Relaxed crystal structures

Mo27Si36C (Imm2), no spin, relaxed in r2SCAN:
{"group": "Imm2", "cell": {"a": 9.59, "b": 9.566, "c": 18.923}, "sites": [["C", "2a", 0, 0, 0.1021], ["Mo", "4d", 0, 0.164, 0.002], ["Mo", "2b", 0, 0.5, 0.0004], ["Mo", "8e", 0.3343, 0.1676, 0], ["Mo", "4c", 0.1668, 0, 0.5], ["Si", "4c", 0.1942, 0, 0.0684], ["Si", "2b", 0, 0.5, 0.5687], ["Si", "8e", 0.1678, 0.3354, 0.0686], ["Si", "4d", 0, 0.1654, 0.5687], ["Si", "4d", 0, 0.1863, 0.1467], ["Si", "2b", 0, 0.5, 0.1419], ["Si", "8e", 0.3364, 0.1694, 0.1422], ["Si", "4c", 0.1651, 0, 0.6408], ["Mo", "4c", 0.1702, 0, 0.2033], ["Mo", "2b", 0, 0.5, 0.7053], ["Mo", "8e", 0.1692, 0.3355, 0.2055], ["Mo", "4d", 0, 0.166, 0.7058], ["Mo", "4d", 0, 0.1661, 0.2953], ["Mo", "2b", 0, 0.5, 0.2951], ["Mo", "8e", 0.3332, 0.1652, 0.2949], ["Mo", "4c", 0.1657, 0, 0.796], ["Si", "4c", 0.1667, 0, 0.3586], ["Si", "2b", 0, 0.5, 0.8594], ["Si", "8e", 0.1661, 0.3318, 0.3584], ["Si", "4d", 0, 0.1686, 0.8591], ["Si", "4d", 0, 0.1642, 0.4308], ["Si", "2b", 0, 0.5, 0.4307], ["Si", "8e", 0.3341, 0.1675, 0.4315], ["Si", "4c", 0.1684, 0, 0.931]]}
